Relaxed point defects in Sr3Zn4As2O4 (I4/mmm)

Each is one defect in a periodic cell, named by the atoms that it adds and removes. Nearby atoms may have rearranged, and its site needn't be the most stable one. Unless it was free, the lattice is the bulk crystal's, which may come from another functional.

One interstitial As atom (As19O36Sr27Zn36, charge +3), loosely relaxed in r2SCAN:
118
Lattice="12.2221 0 0 0 12.2221 0 6.111 6.111 12.8164" pbc="T T T"
Sr 6.144 6.156 0.044
As 8.569 8.801 0.411
O 10.221 8.541 1.003
O 12.158 1.946 1.728
O 4.088 2.049 1.711
O 8.184 2.175 1.726
Zn 4.01 4.034 1.74
O 1.901 4.057 1.676
O 6.102 4.105 1.702
O 10.283 4.122 1.687
O 3.963 5.986 1.733
O 12.127 6.335 1.744
O 2.118 8.203 1.685
O 4.11 10.29 1.711
O 2.051 12.247 1.732
O 6.245 12.206 1.71
Zn 12.209 4.025 1.816
Zn 12.327 8.246 1.82
O 10.054 12.176 1.787
Zn 8.15 12.39 1.841
Zn 8.14 4.134 1.923
O 8.257 6.12 1.89
O 5.925 8.011 1.93
Zn 4.022 8.103 1.929
O 8.088 9.708 1.898
O 12.276 10.219 1.857
Zn 4.058 12.272 1.875
Zn 12.301 12.254 2.115
Zn 7.739 7.825 2.646
Sr 2.038 2.066 3.292
Sr 6.104 2.073 3.292
Sr 10.175 2.058 3.301
Sr 1.972 6.083 3.271
Sr 2.103 10.206 3.316
Sr 6.014 10.225 3.327
Sr 10.169 10.195 3.29
Sr 5.843 5.889 3.4
Sr 10.259 6.014 3.365
As 12.204 8.147 4.848
As 8.141 12.214 4.832
As 8.123 4.06 4.887
As 12.215 4.057 4.89
As 4.032 8.121 4.903
As 4.067 12.24 4.89
As 12.217 12.222 4.858
As 4.008 4.016 4.956
As 8.132 8.099 5.006
Zn 6.093 4.032 6.432
Zn 10.172 4.057 6.4
Zn 8.14 6.041 6.448
Zn 4.029 6.092 6.439
Zn 12.238 6.106 6.396
Zn 6.04 8.143 6.442
Zn 10.248 8.137 6.434
Zn 14.236 8.151 6.4
Zn 4.073 10.188 6.407
Zn 8.154 10.23 6.393
Zn 12.225 10.173 6.371
Zn 6.126 12.224 6.376
Zn 10.166 12.222 6.368
Zn 14.241 12.209 6.391
Zn 8.151 14.235 6.384
Zn 12.222 14.237 6.397
Zn 14.214 4.058 6.451
Zn 4.066 14.22 6.472
As 6.107 6.112 7.929
As 10.198 6.11 7.927
As 6.144 10.192 7.911
As 10.193 10.191 7.888
As 14.244 10.184 7.91
As 6.137 14.23 7.926
As 10.188 14.242 7.905
As 14.244 6.105 7.953
As 14.232 14.232 7.956
Sr 12.158 16.308 9.408
Sr 8.215 8.191 9.497
Sr 12.234 8.15 9.535
Sr 16.306 8.217 9.487
Sr 12.174 12.167 9.525
Sr 16.341 12.159 9.468
Sr 8.189 12.251 9.536
Sr 8.173 16.27 9.472
Sr 16.341 16.275 9.452
Zn 6.191 6.184 10.623
Zn 14.256 14.051 10.725
O 16.217 14.249 10.82
Zn 10.166 6.113 10.876
O 16.262 6.145 10.916
Zn 6.164 10.197 10.929
Zn 6.107 14.266 10.87
Zn 10.213 14.283 10.921
O 6.159 16.308 10.934
O 12.427 5.981 11.031
O 8.143 6.105 11.034
Zn 14.328 6.233 10.993
O 6.137 8.156 11.045
Zn 10.191 10.191 11.034
Zn 14.265 10.183 10.955
O 12.332 14.397 10.985
O 10.246 8.049 11.105
O 14.268 8.244 11.135
O 8.221 10.192 11.087
O 12.141 10.175 11.104
O 16.372 10.201 11.081
O 14.228 12.106 11.088
O 6.138 12.255 11.087
O 10.238 12.312 11.14
O 8.17 14.301 11.074
O 10.215 16.34 11.072
O 14.587 16.314 12.149
Sr 16.894 16.829 12.741
Sr 8.101 8.079 12.784
Sr 12.244 8.212 12.814
Sr 16.324 8.269 12.796
Sr 16.351 12.2 12.765
Sr 8.154 12.274 12.791
Sr 8.249 16.328 12.782
Sr 12.052 16.408 12.788

One interstitial As atom (As19O36Sr27Zn36, charge -1), relaxed in r2SCAN:
118
Lattice="12.2221 0 0 0 12.2221 0 6.111 6.111 12.8164" pbc="T T T"
Sr 6.11 2.034 0.004
Sr 2.047 6.027 0.018
Sr 10.171 6.025 0.016
Sr 6.11 6.154 0.012
Sr 6.109 10.142 0.01
Sr 2.047 10.268 0.015
Sr 10.17 10.269 0.014
As 12.221 2.041 0.124
Zn 12.216 4.042 1.729
O 6.11 4.164 1.742
O 12.216 6.015 1.722
O 4.051 6.171 1.746
O 8.162 6.176 1.746
O 1.945 8.145 1.717
O 6.106 8.149 1.732
O 10.268 8.146 1.718
O 4.047 10.123 1.742
O 8.166 10.123 1.741
O 12.217 10.271 1.718
O 6.106 12.125 1.742
Zn 12.211 12.249 1.728
O 4.241 2.034 1.842
O 7.975 2.028 1.845
O 2.145 4.045 1.787
O 10.062 4.046 1.781
Zn 4.036 8.146 1.848
Zn 8.179 8.148 1.847
Zn 12.217 8.148 1.778
O 2.137 12.249 1.787
O 10.075 12.248 1.785
Zn 4.123 4.122 2.004
Zn 8.09 4.12 1.998
Zn 4.119 12.171 1.993
Zn 8.095 12.173 1.988
O 12.214 2.037 2.211
Sr 2.101 2.034 3.331
Sr 10.104 2.035 3.331
Sr 1.994 6.095 3.283
Sr 10.216 6.096 3.282
Sr 6.108 6.181 3.302
Sr 6.106 10.113 3.301
Sr 1.995 10.197 3.281
Sr 10.216 10.196 3.282
Sr 6.106 2.03 3.381
As 4.067 4.079 4.883
As 8.142 4.083 4.887
As 12.216 4.07 4.916
As 4.035 8.144 4.883
As 8.179 8.151 4.887
As 12.218 8.151 4.913
As 4.067 12.203 4.886
As 8.138 12.205 4.89
As 12.213 12.228 4.909
Zn 6.102 4.094 6.408
Zn 10.181 4.062 6.425
Zn 14.251 4.057 6.424
Zn 4.084 6.102 6.398
Zn 8.145 6.111 6.398
Zn 12.229 6.087 6.419
Zn 6.104 8.15 6.392
Zn 10.189 8.152 6.431
Zn 14.248 8.154 6.43
Zn 4.084 10.176 6.406
Zn 8.136 10.183 6.414
Zn 12.222 10.219 6.416
Zn 6.102 12.191 6.42
Zn 10.175 12.239 6.421
Zn 14.248 12.236 6.417
Zn 4.093 14.249 6.412
Zn 8.118 14.256 6.419
Zn 12.213 14.257 6.437
As 6.113 6.114 7.9
As 10.185 6.09 7.938
As 14.267 6.088 7.938
As 6.108 10.178 7.914
As 10.183 10.216 7.94
As 14.263 10.215 7.941
As 6.104 14.26 7.937
As 10.14 14.261 7.949
As 14.298 14.258 7.945
Sr 12.222 8.152 9.413
Sr 8.223 8.149 9.497
Sr 16.231 8.148 9.497
Sr 12.223 12.31 9.532
Sr 12.223 16.213 9.53
Sr 8.089 12.182 9.583
Sr 16.354 12.181 9.582
Sr 8.087 16.343 9.581
Sr 16.356 16.345 9.579
O 6.114 8.152 10.57
Zn 10.255 6.064 10.836
Zn 14.19 6.065 10.834
Zn 10.257 10.236 10.839
Zn 14.191 10.233 10.837
O 10.395 8.15 10.965
O 14.048 8.148 10.967
Zn 10.151 14.26 10.979
Zn 14.295 14.261 10.981
O 12.221 5.98 11.096
O 8.308 6.165 11.096
O 16.14 6.168 11.092
O 8.307 10.134 11.093
O 16.141 10.132 11.091
O 12.223 10.318 11.096
O 10.145 12.309 11.087
O 14.3 12.308 11.085
Zn 6.109 14.267 11.083
O 8.011 14.262 11.133
O 12.224 14.26 11.108
O 16.429 14.262 11.137
O 10.147 16.211 11.082
O 14.299 16.214 11.081
Zn 6.115 6.246 11.216
Zn 6.117 10.06 11.199
O 6.111 12.038 11.152
O 6.11 16.489 11.152
Sr 8.833 8.15 12.801
Sr 15.607 8.152 12.799

One interstitial As atom (As19O36Sr27Zn36, charge -3), loosely relaxed in r2SCAN:
118
Lattice="12.2221 0 0 0 12.2221 0 6.111 6.111 12.8164" pbc="T T T"
Zn 8.113 8.14 1.151
O 8.18 5.885 1.463
O 5.96 8.14 1.525
O 10.413 8.138 1.462
O 8.182 10.397 1.468
O 4.082 2.027 1.723
O 8.153 2.033 1.705
O 12.313 2.027 1.7
O 2.092 4.038 1.715
O 6.082 4.03 1.723
Zn 8.17 4.001 1.69
O 10.271 3.964 1.681
O 12.321 6.024 1.674
O 4.047 6.093 1.714
O 2.032 8.144 1.718
Zn 4.044 8.143 1.732
Zn 12.291 8.137 1.72
O 4.053 10.193 1.721
O 12.312 10.254 1.681
O 2.09 12.24 1.717
O 6.086 12.254 1.726
Zn 8.168 12.284 1.675
O 10.264 12.315 1.685
Zn 12.282 4.034 1.771
Zn 4.101 4.074 1.827
Zn 4.103 12.208 1.843
Zn 12.278 12.243 1.768
Sr 10.284 6.004 3.124
Sr 10.264 10.265 3.124
Sr 6.214 6.16 3.154
Sr 6.228 10.121 3.156
Sr 2.084 2.028 3.255
Sr 6.134 2.031 3.268
Sr 10.22 2.03 3.256
Sr 2.056 6.1 3.258
Sr 2.056 10.182 3.26
As 8.428 8.137 3.649
As 4.111 4.09 4.861
As 8.175 4.137 4.919
As 12.246 4.06 4.869
As 4.054 8.137 4.911
As 12.095 8.133 4.91
As 4.116 12.198 4.863
As 8.179 12.167 4.933
As 12.245 12.215 4.866
As 7.923 8.161 5.86
Zn 14.185 8.143 6.348
Zn 6.107 4.085 6.417
Zn 10.216 4.07 6.414
Zn 14.28 4.071 6.378
Zn 4.038 6.089 6.422
Zn 12.218 6.09 6.403
Zn 4.044 10.202 6.416
Zn 12.21 10.187 6.399
Zn 6.109 12.228 6.426
Zn 10.222 12.23 6.419
Zn 14.281 12.222 6.374
Zn 12.232 14.247 6.386
Zn 4.085 14.26 6.366
Zn 8.156 14.269 6.362
Zn 8.139 5.916 6.736
Zn 10.263 8.149 6.688
Zn 8.137 10.392 6.742
Zn 5.738 8.146 6.762
As 14.245 6.115 7.918
As 14.242 10.175 7.904
As 6.123 14.267 7.91
As 10.185 14.26 7.919
As 14.267 14.255 7.86
As 6.007 6.016 8.113
As 10.27 6.029 8.084
As 5.997 10.283 8.113
As 10.276 10.267 8.085
Sr 8.136 8.145 9.53
Sr 12.283 12.272 9.545
Sr 16.232 12.278 9.544
Sr 12.282 16.228 9.547
Sr 16.236 16.227 9.54
Sr 12.25 8.142 9.571
Sr 16.247 8.141 9.59
Sr 8.149 12.248 9.576
Sr 8.15 16.26 9.578
Zn 6.1 6.088 10.917
Zn 10.2 6.093 10.911
Zn 6.098 10.196 10.918
Zn 10.2 10.189 10.918
Zn 14.258 6.095 11.011
Zn 14.257 10.181 11.014
O 14.255 12.159 10.982
Zn 6.114 14.25 11.003
Zn 10.191 14.249 10.999
O 12.161 14.252 11.001
O 16.358 14.253 10.984
O 14.257 16.339 10.986
O 8.15 6.118 11.08
O 12.222 6.127 11.124
O 16.297 6.119 11.113
O 6.122 8.143 11.082
O 10.179 8.141 11.076
O 14.257 8.141 11.114
O 8.149 10.167 11.082
O 12.223 10.153 11.123
O 16.295 10.162 11.115
O 6.142 12.219 11.112
O 10.17 12.204 11.106
O 8.162 14.252 11.112
O 6.144 16.283 11.112
O 10.17 16.298 11.111
Zn 14.264 14.249 11.517
Sr 16.313 12.218 12.749
Sr 16.314 16.282 12.748
Sr 8.188 8.139 12.79
Sr 12.171 8.14 12.812
Sr 16.367 8.139 12.795
Sr 8.17 12.167 12.804
Sr 12.219 12.201 12.758
Sr 8.169 16.337 12.806
Sr 12.218 16.302 12.76

One interstitial As atom (As19O36Sr27Zn36, charge +2, atomic moments summing to 0.8 μB), loosely relaxed in r2SCAN:
118
Lattice="12.2221 0 0 0 12.2221 0 6.111 6.111 12.8164" pbc="T T T"
Sr 6.119 6.123 0.061
As 8.527 8.528 0.95
O 10.194 8.255 1.479
O 8.258 10.196 1.474
O 4.055 1.974 1.677
O 12.2 2.005 1.69
O 8.196 2.132 1.708
Zn 3.995 3.998 1.721
O 6.021 4.013 1.716
O 1.974 4.055 1.676
O 10.273 4.129 1.682
O 4.009 6.027 1.718
O 12.214 6.246 1.714
O 2.123 8.201 1.71
O 12.207 10.167 1.713
O 4.121 10.281 1.685
O 1.997 12.206 1.687
O 6.249 12.215 1.711
O 10.159 12.215 1.706
Zn 12.235 4.049 1.805
Zn 12.347 8.198 1.816
Zn 4.042 12.238 1.803
Zn 8.196 12.357 1.789
Zn 8.123 4.047 1.948
Zn 12.232 12.239 1.875
O 8.096 5.982 1.98
Zn 4.037 8.123 1.954
O 5.971 8.108 1.975
Zn 7.623 7.638 2.885
Sr 2.014 2.015 3.252
Sr 6.082 2.004 3.27
Sr 10.216 2.065 3.269
Sr 10.261 6.048 3.292
Sr 2.005 6.08 3.272
Sr 2.061 10.221 3.269
Sr 10.227 10.238 3.284
Sr 6.042 10.27 3.296
Sr 5.763 5.764 3.415
As 12.222 8.167 4.826
As 8.165 12.227 4.833
As 12.224 12.229 4.83
As 8.126 4.048 4.882
As 12.213 4.068 4.866
As 4.044 8.124 4.883
As 4.065 12.218 4.867
As 3.984 3.984 4.958
As 8.165 8.17 5.083
Zn 6.089 4.033 6.432
Zn 10.199 4.056 6.401
Zn 8.158 6.032 6.449
Zn 4.034 6.087 6.432
Zn 12.234 6.114 6.373
Zn 14.241 8.159 6.392
Zn 4.054 10.198 6.402
Zn 12.235 10.212 6.37
Zn 6.108 12.234 6.379
Zn 10.212 12.236 6.375
Zn 14.239 12.228 6.39
Zn 8.163 14.243 6.393
Zn 12.23 14.241 6.39
Zn 14.198 4.055 6.458
Zn 10.309 8.146 6.454
Zn 6.03 8.157 6.451
Zn 8.144 10.311 6.457
Zn 4.058 14.2 6.46
As 6.118 6.115 7.921
As 10.213 6.108 7.919
As 14.237 6.132 7.927
As 6.108 10.211 7.922
As 10.212 10.21 7.898
As 14.245 10.204 7.912
As 6.138 14.239 7.928
As 10.209 14.249 7.914
As 14.241 14.239 7.941
Sr 8.211 8.212 9.49
Sr 12.246 8.186 9.535
Sr 16.289 8.187 9.501
Sr 8.185 12.24 9.534
Sr 16.29 12.259 9.524
Sr 8.191 16.295 9.501
Sr 12.257 16.288 9.527
Sr 16.301 16.299 9.459
Sr 12.278 12.274 9.601
Zn 6.179 6.178 10.773
Zn 14.277 6.143 10.926
Zn 10.199 6.159 10.891
Zn 6.157 10.196 10.889
Zn 6.15 14.277 10.921
O 8.208 6.16 11.026
O 16.362 6.184 11.014
O 6.154 8.202 11.03
Zn 10.224 10.223 10.99
Zn 14.277 10.215 10.987
Zn 10.214 14.273 10.984
O 16.39 14.314 11.028
O 6.193 16.367 11.017
O 14.31 16.379 11.028
O 12.192 6.12 11.086
O 14.26 8.137 11.091
O 10.227 8.21 11.071
O 8.204 10.219 11.07
O 12.273 10.23 11.129
O 16.285 10.185 11.07
O 6.122 12.189 11.085
O 10.227 12.26 11.129
O 8.142 14.256 11.088
Zn 14.315 14.316 11.123
O 10.184 16.287 11.071
O 14.311 12.261 11.164
O 12.25 14.306 11.166
Sr 16.563 16.557 12.627
Sr 8.129 8.131 12.747
Sr 16.412 12.136 12.735
Sr 12.131 16.407 12.739
Sr 12.239 8.171 12.782
Sr 16.333 8.2 12.763
Sr 8.168 12.238 12.783
Sr 8.198 16.333 12.764

One interstitial Sr atom (As18O36Sr28Zn36, charge +2), relaxed in r2SCAN:
118
Lattice="12.2221 0 0 0 12.2221 0 6.111 6.111 12.8164" pbc="T T T"
Sr 6.037 5.973 0.014
Sr 10.271 5.964 0.015
Sr 2.038 6.166 0.01
Sr 2.041 10.152 0.004
Sr 8.158 8.465 0.071
O 8.154 10.433 1.524
O 8.146 2.042 1.724
O 4.002 2.074 1.737
O 12.313 2.067 1.736
O 10.241 4.037 1.736
O 6.064 4.053 1.732
O 2.045 4.167 1.736
O 4.122 6.174 1.716
O 12.181 6.154 1.723
O 4.11 10.104 1.714
O 12.2 10.128 1.718
O 5.989 12.288 1.727
O 10.31 12.296 1.73
O 8.167 6.01 1.775
O 2.027 8.137 1.753
O 6.352 8.143 1.811
O 9.99 8.154 1.807
O 2.05 12.162 1.75
Zn 8.152 12.322 1.775
Zn 8.153 4.041 1.914
Zn 4.039 4.073 1.854
Zn 12.269 4.066 1.856
Zn 4.105 8.143 1.877
Zn 12.181 8.144 1.882
Zn 4.019 12.259 1.939
Zn 12.292 12.255 1.933
Zn 8.168 7.817 2.653
Sr 6.164 10.216 3.22
Sr 10.149 10.23 3.225
Sr 6.074 2.038 3.287
Sr 10.232 2.034 3.289
Sr 2.044 2.071 3.313
Sr 6.022 6.007 3.335
Sr 10.291 5.989 3.342
Sr 2.038 6.147 3.291
Sr 2.04 10.131 3.285
As 8.151 4.05 4.9
As 4.058 4.069 4.917
As 12.241 4.062 4.925
As 4.088 8.142 4.884
As 12.216 8.144 4.888
As 4.072 12.206 4.869
As 8.153 12.24 4.868
As 12.235 12.211 4.88
As 8.156 8.133 5.032
Zn 6.108 4.063 6.44
Zn 10.19 4.056 6.445
Zn 14.261 4.128 6.437
Zn 4.086 6.114 6.435
Zn 12.24 6.114 6.437
Zn 6.064 8.141 6.45
Zn 14.266 8.149 6.4
Zn 4.091 10.174 6.402
Zn 12.233 10.177 6.41
Zn 8.167 10.262 6.431
Zn 6.115 12.225 6.388
Zn 10.186 12.229 6.398
Zn 14.27 12.16 6.379
Zn 4.135 14.233 6.39
Zn 8.161 14.248 6.425
Zn 12.18 14.235 6.407
Zn 8.159 6.041 6.46
Zn 10.246 8.139 6.453
As 14.273 14.248 7.848
As 6.131 10.197 7.927
As 10.195 10.199 7.934
As 14.273 10.179 7.938
As 6.117 14.252 7.946
As 6.128 6.112 7.96
As 10.192 6.108 7.962
As 14.273 6.138 7.957
As 10.196 14.249 7.958
Sr 8.158 8.198 9.521
Sr 12.227 8.17 9.539
Sr 16.311 8.172 9.54
Sr 12.186 12.179 9.538
Sr 16.356 12.169 9.534
Sr 8.153 16.272 9.548
Sr 16.318 16.341 9.547
Sr 8.154 12.26 9.559
Sr 12.226 16.334 9.551
Zn 14.278 14.161 10.28
Zn 6.169 6.164 10.877
Zn 10.148 6.162 10.864
Zn 14.268 10.195 10.944
Zn 14.27 6.141 10.95
Zn 6.148 10.198 10.963
Zn 10.166 10.2 10.952
Zn 6.078 14.271 10.971
Zn 10.229 14.272 10.973
O 8.161 6.116 11.084
O 12.168 6.158 11.081
O 16.365 6.169 11.084
O 14.263 8.145 11.096
O 6.151 8.195 11.082
O 10.169 8.189 11.077
O 8.164 10.241 11.104
O 12.22 10.19 11.112
O 16.306 10.182 11.114
O 6.091 12.24 11.118
O 14.271 12.235 11.08
O 10.219 12.264 11.119
O 8.137 14.259 11.102
O 12.346 14.288 11.113
O 16.209 14.285 11.11
O 6.125 16.3 11.088
O 10.183 16.279 11.088
O 14.276 16.362 11.073
Sr 8.161 8.157 12.813
Sr 12.178 8.181 12.81
Sr 16.35 8.181 12.812
Sr 11.995 16.598 12.797
Sr 16.533 16.604 12.798

One interstitial Zn atom (As18O36Sr27Zn37, charge +2), relaxed in r2SCAN:
118
Lattice="12.2221 0 0 0 12.2221 0 6.111 6.111 12.8164" pbc="T T T"
Sr 6.134 6.133 0.024
Sr 10.182 6.146 0.014
Zn 8.141 9.065 0.572
O 6.498 8.281 1.492
O 9.754 8.262 1.484
O 8.162 2.049 1.742
O 3.954 2.08 1.723
O 12.342 2.102 1.724
O 6.037 4.025 1.706
O 10.26 4.048 1.705
O 2.05 4.23 1.688
O 2.064 8.109 1.687
O 4.094 10.092 1.743
O 12.208 10.051 1.737
O 2.03 12.138 1.69
O 5.957 12.301 1.657
O 10.366 12.286 1.654
Zn 4.043 4.085 1.791
Zn 12.267 4.101 1.798
O 4.199 6.215 1.761
O 12.12 6.215 1.757
Zn 8.154 12.378 1.804
Zn 8.158 3.998 1.919
O 8.132 5.912 1.941
Zn 4.065 8.148 1.872
Zn 12.298 8.131 1.877
O 8.15 10.521 1.87
Zn 4.005 12.274 1.883
Zn 12.301 12.279 1.885
Zn 8.13 7.745 2.556
Sr 10.175 10.229 3.225
Sr 6.132 10.251 3.237
Sr 6.036 2.031 3.284
Sr 10.274 2.035 3.282
Sr 2.041 2.093 3.302
Sr 2.057 6.132 3.296
Sr 2.045 10.148 3.279
Sr 6.025 5.909 3.391
Sr 10.271 5.934 3.376
As 4.094 8.133 4.849
As 4.055 4.049 4.929
As 8.155 4.012 4.912
As 12.246 4.056 4.921
As 8.148 8.112 4.95
As 12.219 8.129 4.851
As 4.062 12.226 4.874
As 12.248 12.222 4.865
As 8.16 12.25 4.86
Zn 6.11 4.036 6.442
Zn 10.199 4.04 6.445
Zn 8.165 6.04 6.432
Zn 4.064 6.107 6.426
Zn 12.25 6.107 6.423
Zn 6.072 8.135 6.406
Zn 10.236 8.146 6.401
Zn 14.274 8.145 6.374
Zn 4.081 10.179 6.378
Zn 8.155 10.241 6.385
Zn 12.234 10.174 6.376
Zn 6.118 12.226 6.38
Zn 10.207 12.224 6.376
Zn 14.262 12.211 6.407
Zn 8.169 14.229 6.429
Zn 12.243 14.239 6.43
Zn 14.261 4.058 6.455
Zn 4.072 14.233 6.452
As 6.118 6.112 7.929
As 10.203 6.122 7.931
As 14.269 6.112 7.945
As 6.123 10.175 7.894
As 10.193 10.178 7.891
As 14.27 10.173 7.905
As 6.127 14.232 7.947
As 10.205 14.234 7.946
As 14.262 14.244 7.979
Sr 8.151 8.183 9.493
Sr 12.27 8.177 9.526
Sr 16.276 8.176 9.528
Sr 8.163 12.195 9.521
Sr 12.214 12.196 9.541
Sr 16.326 12.203 9.536
Sr 8.163 16.305 9.485
Sr 12.212 16.276 9.509
Sr 16.33 16.27 9.491
Zn 6.149 6.149 10.825
Zn 10.155 6.16 10.82
Zn 6.139 14.244 10.876
Zn 10.185 14.24 10.885
Zn 14.269 14.191 10.909
O 12.331 6.082 11.008
O 16.214 6.062 11.004
O 8.151 6.157 11.035
Zn 14.273 6.177 11.04
Zn 6.124 10.193 10.966
Zn 10.198 10.181 10.97
Zn 14.273 10.204 11.021
O 8.174 14.279 11.043
O 12.171 14.266 10.982
O 16.355 14.274 10.975
O 6.162 16.348 11.04
O 10.16 16.372 11.044
O 6.073 8.13 11.075
O 10.236 8.137 11.073
O 8.15 10.148 11.07
O 12.233 10.199 11.084
O 16.321 10.211 11.082
O 6.15 12.22 11.126
O 10.174 12.191 11.127
O 14.28 8.207 11.174
O 14.269 12.225 11.172
O 14.255 16.08 11.651
Sr 11.915 16.508 12.749
Sr 16.615 16.478 12.741
Sr 8.15 8.139 12.772
Sr 12.184 8.195 12.8
Sr 16.358 8.199 12.804
Sr 8.168 12.265 12.78
Sr 8.156 16.28 12.77

O in place of one As atom (As17O37Sr27Zn36, charge +1), relaxed in r2SCAN:
117
Lattice="12.2221 0 0 0 12.2221 0 6.111 6.111 12.8164" pbc="T T T"
O 4.064 2.026 1.708
O 8.153 2.023 1.706
O 12.22 2.02 1.747
O 2.033 4.069 1.709
O 6.109 4.064 1.714
O 10.181 4.068 1.708
O 4.069 6.111 1.714
O 8.148 6.113 1.712
O 12.218 6.106 1.729
O 2.028 8.151 1.707
O 6.108 8.157 1.713
O 10.187 8.153 1.707
O 4.061 10.191 1.708
O 8.155 10.194 1.705
O 12.221 10.204 1.747
O 6.107 12.22 1.731
Zn 12.223 12.224 1.692
Zn 4.075 4.075 1.842
Zn 8.139 4.075 1.847
Zn 12.217 4.074 1.849
Zn 4.075 8.144 1.843
Zn 8.141 8.146 1.845
O 2.003 12.223 1.755
Zn 8.145 12.219 1.849
O 10.217 12.223 1.753
Zn 12.218 8.142 1.85
Zn 4.069 12.219 1.857
Sr 2.04 10.172 3.248
Sr 10.178 10.176 3.248
Sr 2.043 2.047 3.25
Sr 6.109 2.029 3.266
Sr 10.173 2.045 3.25
Sr 2.032 6.109 3.265
Sr 6.108 6.11 3.266
Sr 10.182 6.109 3.264
Sr 6.108 10.187 3.265
As 12.218 4 4.875
As 4.072 4.076 4.856
As 8.141 4.076 4.855
As 4.071 8.147 4.855
As 8.142 8.148 4.852
As 12.215 8.224 4.877
As 3.994 12.221 4.875
As 8.221 12.219 4.874
O 12.219 12.223 5.6
Zn 6.106 4.081 6.385
Zn 10.167 4.077 6.388
Zn 14.269 4.073 6.384
Zn 4.08 6.109 6.383
Zn 8.147 6.115 6.38
Zn 12.232 6.106 6.433
Zn 6.109 8.146 6.382
Zn 10.167 8.149 6.387
Zn 14.269 8.147 6.382
Zn 4.079 10.17 6.387
Zn 8.151 10.17 6.386
Zn 12.217 10.251 6.442
Zn 6.106 12.226 6.436
Zn 10.251 12.216 6.441
Zn 14.19 12.214 6.447
Zn 12.216 14.191 6.445
Zn 4.075 14.271 6.383
Zn 8.15 14.271 6.38
As 6.116 6.114 7.915
As 10.186 6.112 7.909
As 14.267 6.111 7.913
As 6.114 10.183 7.911
As 10.183 10.179 7.92
As 14.261 10.178 7.917
As 6.115 14.264 7.911
As 10.18 14.261 7.918
As 14.265 14.259 7.917
Sr 8.146 8.144 9.533
Sr 12.225 8.146 9.54
Sr 16.304 8.145 9.534
Sr 8.149 12.223 9.54
Sr 16.3 12.223 9.538
Sr 8.148 16.3 9.534
Sr 12.225 16.298 9.539
Sr 16.302 16.3 9.532
Sr 12.226 12.225 9.554
Zn 6.113 6.109 10.988
Zn 10.19 6.111 10.969
Zn 14.263 6.112 10.968
Zn 6.115 10.187 10.97
Zn 10.193 10.189 10.959
Zn 14.261 10.19 10.953
Zn 6.117 14.257 10.963
Zn 10.194 14.257 10.959
Zn 14.263 14.259 10.952
O 8.151 6.11 11.102
O 12.225 6.11 11.097
O 16.3 6.11 11.102
O 6.113 8.147 11.099
O 10.185 8.148 11.085
O 14.264 8.149 11.083
O 8.152 10.182 11.086
O 12.226 10.183 11.096
O 16.3 10.183 11.087
O 6.114 12.222 11.096
O 10.187 12.222 11.096
O 14.264 12.223 11.093
O 8.153 14.26 11.086
O 12.227 14.26 11.095
O 16.301 14.26 11.085
O 6.114 16.294 11.099
O 10.187 16.296 11.086
O 14.264 16.298 11.084
Sr 12.223 8.146 12.809
Sr 8.164 8.164 12.796
Sr 16.28 8.164 12.797
Sr 8.15 12.221 12.809
Sr 12.224 12.223 12.814
Sr 16.293 12.222 12.809
Sr 8.163 16.278 12.797
Sr 12.222 16.296 12.809
Sr 16.283 16.278 12.796
